Relaxed structures: C2/m BiSe2(10-1) on P-3m1 CaZn2P2(0001)

1 cell of BiSe2(10-1) on 4 of CaZn2P2(0001), with [010] along [11-20]; the film is strained by +3.1% and −3.8% in the plane and +0.6% along its normal. The learned potential PET-MAD placed the film on the substrate, for up to three pairs of terminations. DFT then relaxed up to 6 Å on each side of the interface, with the rest of the substrate held and the rest of the film rigid, and the same atoms of each slab alone.

The interface (16 Bi, 16 Ca, 32 P, 32 Se and 32 Zn atoms), relaxed in r2SCAN+rVV10:
128
Lattice="4.0037 0 0 0 13.8693 0 0 0 64" pbc="T T F"
Zn 2 1.157 6.758
Zn 4.002 4.624 6.758
Zn 2 8.091 6.758
Zn 4.002 11.559 6.758
P 4.001 2.312 7.115
P 1.999 5.779 7.115
P 4.001 9.246 7.115
P 1.999 12.713 7.115
Ca 4.003 0 9.027
Ca 2.001 3.467 9.027
Ca 4.003 6.935 9.027
Ca 2.001 10.402 9.027
P 2.002 1.155 10.797
P 0 4.622 10.797
P 2.002 8.09 10.797
P 0 11.557 10.797
Zn 0 2.312 11.494
Zn 2.002 5.779 11.494
Zn 0 9.246 11.494
Zn 2.002 12.713 11.494
Zn 2.002 1.156 13.302
Zn 0 4.623 13.302
Zn 2.002 8.09 13.302
Zn 0 11.558 13.302
P 0 2.312 14.006
P 2.002 5.779 14.006
P 0 9.246 14.006
P 2.002 12.713 14.006
Ca 0 0 15.793
Ca 2.002 3.467 15.793
Ca 0 6.935 15.793
Ca 2.002 10.402 15.793
P 2.002 1.156 17.579
P 0 4.623 17.579
P 2.002 8.09 17.579
P 0 11.558 17.579
Zn 0 2.312 18.284
Zn 2.002 5.779 18.284
Zn 0 9.246 18.284
Zn 2.002 12.713 18.284
Zn 2.002 1.156 20.092
Zn 0 4.623 20.092
Zn 2.002 8.09 20.092
Zn 0 11.558 20.092
P 0 2.312 20.797
P 2.002 5.779 20.797
P 0 9.246 20.797
P 2.002 12.713 20.797
Ca 0 0 22.583
Ca 2.002 3.467 22.583
Ca 0 6.935 22.583
Ca 2.002 10.402 22.583
P 2.002 1.156 24.37
P 0 4.623 24.37
P 2.002 8.09 24.37
P 0 11.558 24.37
Zn 0 2.312 25.074
Zn 2.002 5.779 25.074
Zn 0 9.246 25.074
Zn 2.002 12.713 25.074
Zn 2.002 1.156 26.882
Zn 0 4.623 26.882
Zn 2.002 8.09 26.882
Zn 0 11.558 26.882
P 0.001 2.309 27.584
P 2.002 5.775 27.576
P 0 9.23 27.592
P 2.002 12.73 27.576
Ca 2.002 10.477 29.302
Ca 0.001 0.018 29.42
Ca 2.005 3.474 29.405
Ca 0.001 6.827 29.379
P 0.007 4.61 31.221
P 2.002 8.046 31.206
P 0.003 11.565 31.154
P 2.004 1.172 31.319
Zn 4.002 9.3 31.409
Zn 0.002 2.333 31.704
Zn 2.005 12.707 31.83
Zn 2.009 5.6 32.016
Bi 1.963 8.569 34.059
Se 2.015 12.429 34.287
Se 2.027 5.995 34.49
Se 2.013 2.321 34.876
Bi 0.014 0.146 35.453
Se 3.955 8.495 36.1
Se 0.022 10.696 36.929
Se 2.016 2.982 37.197
Bi 0.016 5.202 37.495
Se 2.012 13.313 37.975
Se 2.011 7.117 38.503
Bi 2.026 10.713 39.019
Bi 0.015 0.618 39.754
Se 0.012 4.299 40.133
Se 0.014 11.931 40.743
Bi 2.016 6.202 41.065
Se 0.009 8.431 41.186
Se 2.014 0.71 41.896
Se 2.019 2.888 42.784
Se 0.024 9.052 43.491
Bi 2.02 11.272 43.616
Se 0.015 5.542 43.938
Se 0.019 13.177 44.551
Bi 0.019 2.983 44.923
Bi 2.017 6.641 45.793
Se 2.014 10.322 46.171
Se 2.016 4.085 46.781
Bi 0.014 12.225 47.103
Se 2.011 0.585 47.224
Se 0.012 6.733 47.934
Se 0.018 8.912 48.822
Se 2.025 1.206 49.53
Bi 0.018 3.426 49.654
Se 2.017 11.565 49.977
Se 2.021 5.332 50.589
Bi 2.02 9.006 50.962
Bi 0.015 12.665 51.831
Se 0.019 2.493 52.201
Se 3.984 10.129 52.799
Bi 2.03 4.431 53.209
Se 0.04 6.639 53.263
Se 2.045 12.742 54.015
Se 1.685 1.101 54.772
Se 3.999 7.473 55.48
Bi 1.95 9.731 55.522
Se 0.192 3.913 56.02
Bi 3.724 1.524 56.679
Se 3.965 10.54 57.214

The strained slab of C2/m BiSe2(10-1) alone (16 Bi and 32 Se atoms), relaxed in r2SCAN+rVV10:
48
Lattice="4.0037 0 0 0 13.8693 0 0 0 38.4" pbc="T T F"
Se 1.976 13.058 7.325
Bi 1.74 8.144 7.921
Se 2.245 5.757 8.493
Bi 3.968 13.85 9.021
Se 1.997 2.216 9.062
Se 3.705 8.559 9.845
Se 0.073 10.799 10.576
Se 2.037 3.022 11.293
Bi 0.032 5.216 11.338
Se 1.999 13.388 11.774
Se 2.013 7.172 12.32
Bi 2.069 10.857 12.79
Bi 0.023 0.668 13.576
Se 0.02 4.348 13.954
Se 0.022 11.981 14.565
Bi 2.023 6.252 14.887
Se 0.017 8.48 15.008
Se 2.021 0.76 15.718
Se 2.027 2.938 16.605
Se 0.031 9.102 17.313
Bi 2.028 11.322 17.437
Se 0.022 5.591 17.76
Se 0.027 13.227 18.372
Bi 0.026 3.033 18.745
Bi 2.025 6.691 19.615
Se 2.021 10.372 19.993
Se 2.024 4.135 20.603
Bi 0.021 12.275 20.925
Se 2.018 0.634 21.046
Se 0.019 6.783 21.756
Se 0.025 8.961 22.644
Se 2.033 1.256 23.351
Bi 0.026 3.476 23.476
Se 2.024 11.615 23.798
Se 2.029 5.381 24.411
Bi 2.028 9.056 24.783
Bi 0.023 12.714 25.653
Se 0.026 2.543 26.023
Se 3.992 10.178 26.621
Bi 2.037 4.48 27.031
Se 0.047 6.689 27.084
Se 2.052 12.792 27.836
Se 1.692 1.151 28.594
Se 0.003 7.523 29.302
Bi 1.958 9.781 29.344
Se 0.199 3.963 29.841
Bi 3.732 1.574 30.501
Se 3.973 10.59 31.036
